Relaxed surfaces of LaAl2Ir3 (P6/mmm)

Miller indices refer to the conventional cell with roughly a = 5.6 Å, c = 3.9 Å. A slab's termination, or an adsorbate's site, needn't be the most stable one. Unless it was free, the lattice is the bulk crystal's, which may come from another functional.

A (11-21) slab with C added as an adsorbate (16 Al, 1 C, 24 Ir and 8 La atoms), relaxed in RPBE with the first 35 atoms held:
49
Lattice="6.8875 0 0 0.284 13.772 0 0 0 24.8193" pbc="T T F"
Ir 6.763 0.106 6.967
Al 0.21 4.6 7.497
Al 2.491 6.791 7.514
Al 0.35 11.453 7.528
Al 2.568 13.635 7.503
La 4.465 2.5 7.846
Ir 1.055 2.217 7.875
Ir 4.851 5.625 7.922
Ir 1.486 9.049 7.935
La 4.524 9.429 7.899
Ir 4.926 12.738 7.908
Ir 2.331 4.669 8.807
Ir 2.48 11.513 8.898
La 6.865 0.027 9.918
Ir 3.282 0.21 9.917
Ir 6.755 3.644 9.909
La 6.968 6.948 9.874
Ir 3.368 7.073 9.934
Ir 6.909 10.499 9.922
Al 2.131 2.486 10.137
Al 4.487 4.812 10.208
Al 2.282 9.362 10.239
Al 4.663 11.677 10.175
Ir 4.468 2.465 11.118
Ir 4.621 9.35 11.201
Al 4.425 0.138 12.145
Al 6.806 2.453 12.081
Al 4.601 7.003 12.112
Al 6.957 9.329 12.183
Ir 2.179 1.316 12.397
Ir 5.721 4.742 12.385
La 2.12 4.867 12.445
Ir 2.334 8.171 12.411
Ir 5.807 11.605 12.402
La 2.224 11.788 12.401
Ir 6.663 0.329 13.43
Ir 6.663 7.137 13.591
Ir 4.471 12.83 14.424
La 4.629 2.25 14.515
Ir 1.341 2.993 14.544
La 4.62 9.389 14.467
Ir 1.126 9.578 14.451
Ir 3.959 5.584 14.575
Al 1.901 0.365 14.809
Al 6.569 4.952 14.774
Al 1.981 7.215 14.787
Al 6.823 11.969 14.831
C 2.689 4.244 15.012
Ir 2.342 11.689 15.325

A (11-21) slab with C added as an adsorbate (16 Al, 1 C, 24 Ir and 8 La atoms), relaxed in RPBE with the first 35 atoms held:
49
Lattice="6.8875 0 0 0.284 13.772 0 0 0 24.8193" pbc="T T F"
Ir 6.763 0.106 6.967
Al 0.21 4.6 7.497
Al 2.491 6.791 7.514
Al 0.35 11.453 7.528
Al 2.568 13.635 7.503
La 4.465 2.5 7.846
Ir 1.055 2.217 7.875
Ir 4.851 5.625 7.922
Ir 1.486 9.049 7.935
La 4.524 9.429 7.899
Ir 4.926 12.738 7.908
Ir 2.331 4.669 8.807
Ir 2.48 11.513 8.898
La 6.865 0.027 9.918
Ir 3.282 0.21 9.917
Ir 6.755 3.644 9.909
La 6.968 6.948 9.874
Ir 3.368 7.073 9.934
Ir 6.909 10.499 9.922
Al 2.131 2.486 10.137
Al 4.487 4.812 10.208
Al 2.282 9.362 10.239
Al 4.663 11.677 10.175
Ir 4.468 2.465 11.118
Ir 4.621 9.35 11.201
Al 4.425 0.138 12.145
Al 6.806 2.453 12.081
Al 4.601 7.003 12.112
Al 6.957 9.329 12.183
Ir 2.179 1.316 12.397
Ir 5.721 4.742 12.385
La 2.12 4.867 12.445
Ir 2.334 8.171 12.411
Ir 5.807 11.605 12.402
La 2.224 11.788 12.401
Ir 6.618 0.302 13.393
Ir 6.738 7.146 13.525
La 4.579 2.408 14.433
Ir 0.707 2.784 14.384
Ir 4.254 6.158 14.398
Ir 4.418 12.867 14.413
La 4.52 9.327 14.461
Ir 1.024 9.398 14.558
Al 1.834 0.456 14.799
Al 6.595 5.027 14.811
Al 2.002 7.084 14.822
Al 6.769 12.027 14.815
Ir 2.357 11.875 15.561
C 1.004 10.62 15.973

A (11-21) slab (16 Al, 24 Ir and 8 La atoms), relaxed in RPBE with the first 35 atoms held:
48
Lattice="6.8875 0 0 0.284 13.772 0 0 0 24.8193" pbc="T T F"
Ir 6.763 0.106 6.967
Al 0.21 4.6 7.497
Al 2.491 6.791 7.514
Al 0.35 11.453 7.528
Al 2.568 13.635 7.503
La 4.465 2.5 7.846
Ir 1.055 2.217 7.875
Ir 4.851 5.625 7.922
Ir 1.486 9.049 7.935
La 4.524 9.429 7.899
Ir 4.926 12.738 7.908
Ir 2.331 4.669 8.807
Ir 2.48 11.513 8.898
La 6.865 0.027 9.918
Ir 3.282 0.21 9.917
Ir 6.755 3.644 9.909
La 6.968 6.948 9.874
Ir 3.368 7.073 9.934
Ir 6.909 10.499 9.922
Al 2.131 2.486 10.137
Al 4.487 4.812 10.208
Al 2.282 9.362 10.239
Al 4.663 11.677 10.175
Ir 4.468 2.465 11.118
Ir 4.621 9.35 11.201
Al 4.425 0.138 12.145
Al 6.806 2.453 12.081
Al 4.601 7.003 12.112
Al 6.957 9.329 12.183
Ir 2.179 1.316 12.397
Ir 5.721 4.742 12.385
La 2.12 4.867 12.445
Ir 2.334 8.171 12.411
Ir 5.807 11.605 12.402
La 2.224 11.788 12.401
Ir 6.607 0.306 13.432
Ir 6.756 7.147 13.516
La 4.55 2.403 14.405
Ir 0.72 2.766 14.385
Ir 4.235 6.184 14.397
Ir 1.151 9.595 14.446
Ir 4.453 12.848 14.41
La 4.623 9.315 14.474
Al 1.853 0.356 14.79
Al 6.595 5.023 14.804
Al 1.993 7.212 14.823
Al 6.811 11.948 14.811
Ir 2.336 11.702 15.352
